Relaxed structures from a DFT study of these cases:
- the reaction Al(acac)* + F* + Hacac(g) → Al(acac)2* + HF(g) at a top Al atom (originally bonded to 3 F and 3 O) on fluorinated α-Al2O3(0001), with 10.2 F per nm²
- the reaction Al(acac)2* + F* → Al vacancy + AlF(acac)2(g) at a top Al atom (originally bonded to 3 F and 3 O) on fluorinated α-Al2O3(0001), with 10.2 F per nm²
- the reaction Al* + 3 F* → Al vacancy + AlF3(g) at a top Al atom (originally bonded to 3 F and 3 O) on fluorinated α-Al2O3(0001), with 10.2 F per nm²
- the reaction Al* + 3 F* + 2 Hacac(g) → Al vacancy + AlF(acac)2(g) + 2 HF(g) at a top Al atom (originally bonded to 3 F and 3 O) on fluorinated α-Al2O3(0001), with 10.2 F per nm²
- the reaction Al(acac)* + F* + Sn(acac)2(g) → Al(acac)2* + SnF(acac)(g) at a top Al atom (originally bonded to 3 F and 3 O) on fluorinated α-Al2O3(0001), with 10.2 F per nm²
- the reaction Al* + 3 F* + 2 Sn(acac)2(g) → Al vacancy + AlF(acac)2(g) + 2 SnF(acac)(g) at a top Al atom (originally bonded to 3 F and 3 O) on fluorinated α-Al2O3(0001), with 10.2 F per nm²
- a top Al atom (originally bonded to 3 F and 3 O) carrying 1 acac (the surface has 1 F fewer) on fluorinated α-Al2O3(0001), with 10.2 F per nm²
- a top Al atom (originally bonded to 3 F and 3 O) carrying 2 acac (the surface has 2 F fewer) on fluorinated α-Al2O3(0001), with 10.2 F per nm²

They can include metastable forms and reference structures, such as a clean host or a free molecule. Learned potentials proposed many of the starting structures, and made any amorphous part.

A slab (Al56C10F26H14O74), relaxed in r2SCAN+rVV10 with the first 42 atoms held:
180
Lattice="12.5758 0 0 -6.2879 10.891 0 0 0 30" pbc="T T F"
F 8.126 1.446 6.001
F 3.639 3.002 6.001
F -0.848 4.56 6
F 7.23 6.113 6.001
F 2.74 7.672 6
F -1.755 9.225 6
F 6.331 10.783 6
Al 0.031 0.167 7.603
Al 8.114 1.724 7.604
Al 3.624 3.28 7.603
Al -0.867 4.836 7.604
Al 7.217 6.391 7.604
Al 2.726 7.947 7.604
Al -1.766 9.503 7.603
F 8.436 0.029 8.319
F 3.944 1.584 8.319
F -0.547 3.14 8.318
F 7.538 4.697 8.318
F 3.046 6.253 8.318
F -1.445 7.808 8.318
F 6.639 9.364 8.318
O 11.106 0.622 8.385
O 1.325 1.072 8.357
O 6.614 2.178 8.385
O 9.409 2.628 8.357
O 2.123 3.734 8.385
O 4.918 4.184 8.357
O -2.368 5.29 8.385
O 0.427 5.74 8.357
O 5.716 6.846 8.385
O -4.065 7.295 8.357
O 1.225 8.402 8.385
O 4.02 8.852 8.357
O -3.267 9.957 8.384
O -0.472 10.407 8.357
Al 5.508 1.033 9.221
Al 1.017 2.589 9.221
Al 9.102 4.145 9.221
Al 4.61 5.701 9.221
Al 0.118 7.257 9.221
Al -4.372 8.813 9.221
Al 3.712 10.369 9.221
Al 2.67 0.477 9.541
Al 10.748 2.029 9.541
Al 6.253 3.581 9.548
Al 1.764 5.133 9.548
Al -2.727 6.693 9.537
Al 5.357 8.247 9.539
Al 0.868 9.807 9.538
O 4.3 0.106 10.469
O 6.818 0.52 10.497
O 9.617 0.906 10.476
O -0.206 1.672 10.466
O 2.325 2.083 10.487
O 5.13 2.453 10.477
O 7.884 3.221 10.471
O 10.408 3.641 10.49
O 0.622 4.011 10.481
O 3.386 4.778 10.464
O 5.916 5.197 10.473
O 8.714 5.57 10.469
O -1.11 6.337 10.466
O 1.42 6.747 10.477
O 4.218 7.123 10.462
O 6.984 7.892 10.461
O -3.066 8.305 10.483
O -0.273 8.685 10.467
O 2.496 9.446 10.463
O 5.021 9.866 10.487
O -4.754 10.239 10.468
Al 0.028 0.022 11.283
Al 8.093 1.57 11.315
Al 3.61 3.122 11.321
Al -0.894 4.684 11.31
Al 7.189 6.228 11.286
Al 2.707 7.778 11.284
Al -1.783 9.348 11.28
Al 5.4 1.05 11.848
Al 0.894 2.609 11.839
Al 8.951 4.167 11.821
Al 4.462 5.693 11.823
Al -0.014 7.238 11.807
Al -4.499 8.805 11.808
Al 3.596 10.353 11.803
O 8.402 0.16 12.647
O 11.183 0.504 12.629
O 1.079 0.954 12.645
O 3.881 1.674 12.639
O 2.193 3.608 12.648
O 4.702 4.06 12.625
O 7.435 4.806 12.642
O 0.193 5.602 12.628
O 5.758 6.745 12.617
O 8.297 7.159 12.628
O 1.27 8.287 12.587
O 3.804 8.699 12.629
O 6.571 9.475 12.638
O -3.195 9.849 12.611
O 6.714 2.041 12.67
O 9.202 2.52 12.652
O -0.641 3.224 12.692
O -2.309 5.15 12.66
O 2.951 6.352 12.662
O -1.515 7.918 12.654
O -0.673 10.28 12.704
Al 2.701 0.559 13.514
Al 10.765 2.072 13.477
Al 0.976 9.898 13.49
Al 6.288 3.655 13.638
Al 1.801 5.192 13.65
Al -2.666 6.789 13.586
Al 5.424 8.343 13.563
Al 3.543 3.113 13.934
Al -0.954 4.669 13.925
Al 7.083 6.251 13.86
Al 2.575 7.769 13.863
Al -1.879 9.319 13.876
Al 6.186 10.85 13.893
Al 8.093 1.601 13.958
F 7.006 0.397 14.713
O 2.502 1.932 14.732
F 5.1 2.742 14.724
F 0.578 4.276 14.74
F 8.699 5.682 14.664
O 1.47 6.684 14.745
O 6.781 7.775 14.732
O -3.028 8.239 14.729
O 2.241 9.31 14.663
O 5.048 9.735 14.721
F -2.253 10.8 14.718
O 7.68 3.125 14.783
O 3.19 4.654 14.778
O 6.01 5.147 14.76
O -1.337 6.199 14.774
F 4.141 7.245 14.823
O 9.685 1.093 14.912
O -0.375 1.526 14.932
O 10.475 3.517 14.884
F -0.365 8.816 14.853
O -4.856 10.534 14.895
Al -4.551 8.799 15.441
Al 3.522 10.21 15.45
Al 4.485 5.555 15.486
Al -0.035 7.108 15.501
Al 8.87 4.074 15.623
Al 1.265 1.305 15.715
Al 10.87 2.141 16.133
O 9.225 2.766 16.957
O 8.451 5.228 16.967
F 3.229 9.797 17.039
O -0.747 3.332 17.147
F 4.518 5.748 17.128
F -0.081 7.267 17.14
F -4.576 8.847 17.103
O 11.241 0.785 17.258
F 1.455 1.375 17.346
H 7.571 0.68 17.646
C 8.395 2.574 17.97
C 7.856 4.958 18.066
C 8.163 1.185 18.418
C -0.526 3.237 18.41
H 6.255 6.251 18.391
H 9.079 0.608 18.496
C 11.57 0.851 18.504
C 7.727 3.637 18.534
H 7.829 7.008 18.598
H 1.14 4.478 18.708
H -0.376 5.344 18.673
H 6.359 9.97 18.746
C 7.264 6.099 18.798
H 4.628 9.779 18.949
C 0.097 4.432 19.039
C -0.761 2.067 19.14
C 5.467 10.436 19.182
H 7.607 1.16 19.352
H 7.096 3.45 19.39
H 7.173 5.897 19.863
H 0.076 4.388 20.125
H -0.5 2.055 20.188
H 5.606 10.544 20.255

A slab (Al56C10F26H14O74), relaxed in r2SCAN+rVV10 with the first 42 atoms held:
180
Lattice="12.5758 0 0 -6.2879 10.891 0 0 0 30" pbc="T T F"
F 8.126 1.446 6.001
F 3.639 3.002 6.001
F -0.848 4.56 6
F 7.23 6.113 6.001
F 2.74 7.672 6
F -1.755 9.225 6
F 6.331 10.783 6
Al 0.031 0.167 7.603
Al 8.114 1.724 7.604
Al 3.624 3.28 7.603
Al -0.867 4.836 7.604
Al 7.217 6.391 7.604
Al 2.726 7.947 7.604
Al -1.766 9.503 7.603
F 8.436 0.029 8.319
F 3.944 1.584 8.319
F -0.547 3.14 8.318
F 7.538 4.697 8.318
F 3.046 6.253 8.318
F -1.445 7.808 8.318
F 6.639 9.364 8.318
O 11.106 0.622 8.385
O 1.325 1.072 8.357
O 6.614 2.178 8.385
O 9.409 2.628 8.357
O 2.123 3.734 8.385
O 4.918 4.184 8.357
O -2.368 5.29 8.385
O 0.427 5.74 8.357
O 5.716 6.846 8.385
O -4.065 7.295 8.357
O 1.225 8.402 8.385
O 4.02 8.852 8.357
O -3.267 9.957 8.384
O -0.472 10.407 8.357
Al 5.508 1.033 9.221
Al 1.017 2.589 9.221
Al 9.102 4.145 9.221
Al 4.61 5.701 9.221
Al 0.118 7.257 9.221
Al -4.372 8.813 9.221
Al 3.712 10.369 9.221
Al 2.67 0.476 9.54
Al 10.747 2.03 9.536
Al 1.765 5.134 9.546
Al -2.729 6.693 9.541
Al 5.359 8.245 9.537
Al 0.867 9.809 9.539
Al 6.254 3.581 9.551
O 4.296 0.112 10.47
O 6.813 0.524 10.497
O 9.614 0.905 10.467
O -0.205 1.674 10.457
O 2.326 2.085 10.486
O 5.128 2.455 10.483
O 7.884 3.222 10.473
O 10.41 3.643 10.491
O 0.623 4.014 10.477
O 3.388 4.78 10.464
O 5.918 5.194 10.477
O 8.716 5.569 10.476
O -1.11 6.339 10.47
O 1.419 6.748 10.48
O 4.222 7.12 10.464
O 6.988 7.886 10.463
O -3.063 8.308 10.487
O -0.274 8.687 10.472
O 2.494 9.441 10.463
O 5.022 9.856 10.475
O -4.754 10.236 10.461
Al 0.024 0.018 11.262
Al 8.093 1.57 11.311
Al 3.608 3.128 11.322
Al -0.89 4.686 11.307
Al 7.19 6.224 11.301
Al 2.71 7.77 11.285
Al -1.784 9.357 11.284
Al 0.9 2.606 11.828
Al 8.955 4.17 11.829
Al 4.469 5.688 11.826
Al -0.02 7.249 11.812
Al -4.491 8.797 11.807
Al 3.586 10.343 11.795
Al 5.391 1.062 11.856
O 8.392 0.167 12.626
O 11.181 0.477 12.585
O 1.074 0.944 12.624
O 9.208 2.522 12.647
O 2.189 3.62 12.636
O 4.702 4.057 12.636
O 0.195 5.611 12.635
O 5.77 6.729 12.624
O 8.305 7.156 12.637
O 1.269 8.297 12.599
O 3.806 8.692 12.627
O 6.574 9.453 12.626
O -3.207 9.857 12.62
O 3.867 1.678 12.657
O 6.711 2.051 12.686
O -0.63 3.226 12.679
O 7.445 4.796 12.661
O -2.304 5.152 12.675
O 2.954 6.359 12.66
O -1.519 7.922 12.671
O -0.683 10.29 12.701
Al 10.782 2.047 13.424
Al 2.668 0.57 13.539
Al 0.976 9.919 13.486
Al 1.806 5.208 13.636
Al -2.674 6.791 13.619
Al 5.436 8.316 13.557
Al 6.302 3.65 13.67
Al 3.528 3.116 13.927
Al -0.956 4.67 13.92
Al 7.109 6.237 13.888
Al 2.589 7.8 13.866
Al -1.896 9.342 13.874
Al 6.192 10.807 13.852
Al 8.098 1.6 13.96
F 6.985 0.406 14.7
O 2.423 1.977 14.722
F 5.08 2.744 14.748
F 8.705 5.691 14.701
O 1.487 6.705 14.746
O 6.793 7.773 14.735
O 2.26 9.362 14.66
O 5.058 9.703 14.706
F -2.273 10.827 14.723
O -0.441 1.43 14.82
O 7.716 3.106 14.833
F 0.579 4.292 14.75
O 3.179 4.655 14.775
O 6.014 5.138 14.77
O -1.316 6.206 14.795
F 4.155 7.227 14.814
O -3.025 8.259 14.751
F -0.362 8.858 14.842
O 9.655 1.067 14.868
O 10.535 3.501 14.901
O -4.879 10.562 14.911
Al 4.486 5.542 15.478
Al -0.022 7.168 15.459
Al -4.559 8.818 15.459
Al 3.584 10.184 15.517
Al 1.172 1.38 15.738
Al 8.914 4.017 15.726
Al 10.856 2.007 16.025
O -0.053 2.531 16.852
O 3.257 8.954 16.873
O 10.739 0.389 17.022
F 9.575 2.732 16.994
F 8.664 5.01 17.038
H -0.947 4.994 17.086
F 4.434 5.659 17.131
F 0.001 7.402 17.1
F -4.624 8.924 17.113
O 2.106 1.185 17.283
C 0.425 3.47 17.639
H 4.574 2.171 17.681
C 2.505 2.208 17.94
C -0.488 4.579 17.987
C 1.717 3.368 18.112
C 3.367 8.882 18.129
C 10.79 0.147 18.323
H 1.769 7.555 18.444
C 3.868 2.121 18.52
H 0.019 5.375 18.522
H 3.362 6.814 18.456
H -1.323 4.208 18.589
H 2.124 4.188 18.685
C 2.796 7.686 18.795
C 3.993 9.897 18.879
H 4.008 1.145 18.986
H -0.086 1.235 18.991
H 10.97 2.143 19.041
C 11.422 1.164 19.205
H 4.088 2.929 19.212
H 2.833 7.763 19.879
H 4.072 9.776 19.948
H 11.294 0.887 20.248

A slab (Al56C10F26H14O74), relaxed in r2SCAN+rVV10 with the first 42 atoms held:
180
Lattice="12.5758 0 0 -6.2879 10.891 0 0 0 30" pbc="T T F"
F 8.126 1.446 6.001
F 3.639 3.002 6.001
F -0.848 4.56 6
F 7.23 6.113 6.001
F 2.74 7.672 6
F -1.755 9.225 6
F 6.331 10.783 6
Al 0.031 0.167 7.603
Al 8.114 1.724 7.604
Al 3.624 3.28 7.603
Al -0.867 4.836 7.604
Al 7.217 6.391 7.604
Al 2.726 7.947 7.604
Al -1.766 9.503 7.603
F 8.436 0.029 8.319
F 3.944 1.584 8.319
F -0.547 3.14 8.318
F 7.538 4.697 8.318
F 3.046 6.253 8.318
F -1.445 7.808 8.318
F 6.639 9.364 8.318
O 11.106 0.622 8.385
O 1.325 1.072 8.357
O 6.614 2.178 8.385
O 9.409 2.628 8.357
O 2.123 3.734 8.385
O 4.918 4.184 8.357
O -2.368 5.29 8.385
O 0.427 5.74 8.357
O 5.716 6.846 8.385
O -4.065 7.295 8.357
O 1.225 8.402 8.385
O 4.02 8.852 8.357
O -3.267 9.957 8.384
O -0.472 10.407 8.357
Al 5.508 1.033 9.221
Al 1.017 2.589 9.221
Al 9.102 4.145 9.221
Al 4.61 5.701 9.221
Al 0.118 7.257 9.221
Al -4.372 8.813 9.221
Al 3.712 10.369 9.221
Al 2.67 0.477 9.542
Al 10.749 2.029 9.538
Al 6.251 3.581 9.548
Al 1.766 5.134 9.548
Al -2.727 6.693 9.537
Al 5.357 8.247 9.539
Al 0.869 9.808 9.538
O 4.297 0.108 10.471
O 6.813 0.522 10.492
O 9.618 0.905 10.469
O -0.202 1.67 10.464
O 2.325 2.083 10.492
O 5.125 2.454 10.481
O 7.88 3.226 10.463
O 10.411 3.643 10.486
O 0.626 4.011 10.48
O 3.384 4.778 10.467
O 5.914 5.196 10.474
O 8.714 5.571 10.471
O -1.108 6.337 10.466
O 1.42 6.749 10.481
O 4.219 7.122 10.464
O 6.987 7.89 10.463
O -3.064 8.305 10.485
O -0.271 8.685 10.469
O 2.497 9.442 10.463
O 5.022 9.863 10.485
O -4.752 10.239 10.469
Al 0.027 0.018 11.282
Al 8.088 1.572 11.303
Al 3.608 3.125 11.33
Al -0.89 4.683 11.303
Al 7.186 6.227 11.291
Al 2.711 7.777 11.29
Al -1.781 9.35 11.279
Al 0.899 2.603 11.836
Al 8.946 4.172 11.816
Al 4.463 5.692 11.826
Al -0.009 7.242 11.809
Al -4.494 8.799 11.81
Al 3.592 10.353 11.803
Al 5.391 1.053 11.852
O 8.388 0.166 12.619
O 11.19 0.498 12.616
O 9.185 2.523 12.617
O 4.696 4.059 12.633
O 7.435 4.805 12.644
O 0.197 5.603 12.631
O 5.765 6.74 12.617
O 8.304 7.152 12.636
O 1.274 8.294 12.602
O 3.808 8.701 12.631
O 6.574 9.469 12.635
O -3.195 9.845 12.615
O 1.079 0.954 12.658
O 3.87 1.671 12.658
O 6.703 2.046 12.67
O -0.633 3.215 12.679
O 2.19 3.605 12.659
O -2.31 5.149 12.665
O 2.954 6.358 12.665
O -1.51 7.911 12.659
O -0.676 10.279 12.697
Al 10.738 2.071 13.431
Al 2.694 0.55 13.535
Al 0.983 9.916 13.489
Al 6.289 3.653 13.647
Al 1.809 5.203 13.644
Al -2.664 6.778 13.596
Al 5.433 8.333 13.561
Al 8.084 1.599 13.946
Al -0.949 4.656 13.913
Al 7.092 6.237 13.868
Al 2.588 7.801 13.877
Al -1.876 9.319 13.867
Al 6.188 10.84 13.89
Al 3.531 3.104 13.951
F 6.986 0.406 14.697
F 5.095 2.742 14.733
F 0.582 4.283 14.746
F 8.668 5.666 14.722
O 6.79 7.765 14.731
O -3.009 8.227 14.733
O 2.268 9.367 14.667
O 5.068 9.716 14.725
F -2.249 10.794 14.722
O 9.674 1.07 14.819
O 2.49 1.926 14.779
O 7.695 3.13 14.781
O 10.496 3.471 14.808
O 3.181 4.651 14.789
O 6.007 5.142 14.761
O -1.325 6.184 14.786
O 1.485 6.698 14.751
F 4.155 7.235 14.805
F -0.356 8.83 14.841
O -4.838 10.514 14.883
O -0.385 1.449 14.99
Al -4.538 8.786 15.43
Al 4.486 5.553 15.479
Al -0.031 7.134 15.472
Al 3.587 10.202 15.534
Al 8.939 4.001 15.636
Al 1.252 1.262 15.748
Al 10.791 2.054 16.071
F 9.258 2.638 16.834
O 3.288 8.968 16.884
O 10.649 0.452 17.049
O -0.727 3.14 17.043
O 9.165 5.072 17.029
F 4.48 5.74 17.123
F -0.015 7.376 17.11
F -4.522 8.815 17.09
H 1.506 4.547 17.206
F 1.297 1.184 17.396
C -0.48 4.144 17.796
C -2.721 5.413 18.049
C 0.968 4.313 18.133
C 3.346 8.925 18.148
C -1.399 5.048 18.344
C 10.667 0.239 18.357
H -3.548 7.33 18.398
H 1.38 3.368 18.492
H 3.335 6.847 18.459
H 1.75 7.599 18.467
H 1.145 5.112 18.847
C 2.782 7.722 18.808
H -0.328 1.513 18.935
C -3.404 6.392 18.943
C 3.897 9.973 18.908
H 10.642 2.228 19.112
H -0.96 5.683 19.102
C 11.217 1.307 19.228
H 8.17 6.02 19.169
H -2.854 6.578 19.861
H 2.823 7.79 19.893
H 3.926 9.874 19.982
H 11.185 0.995 20.268
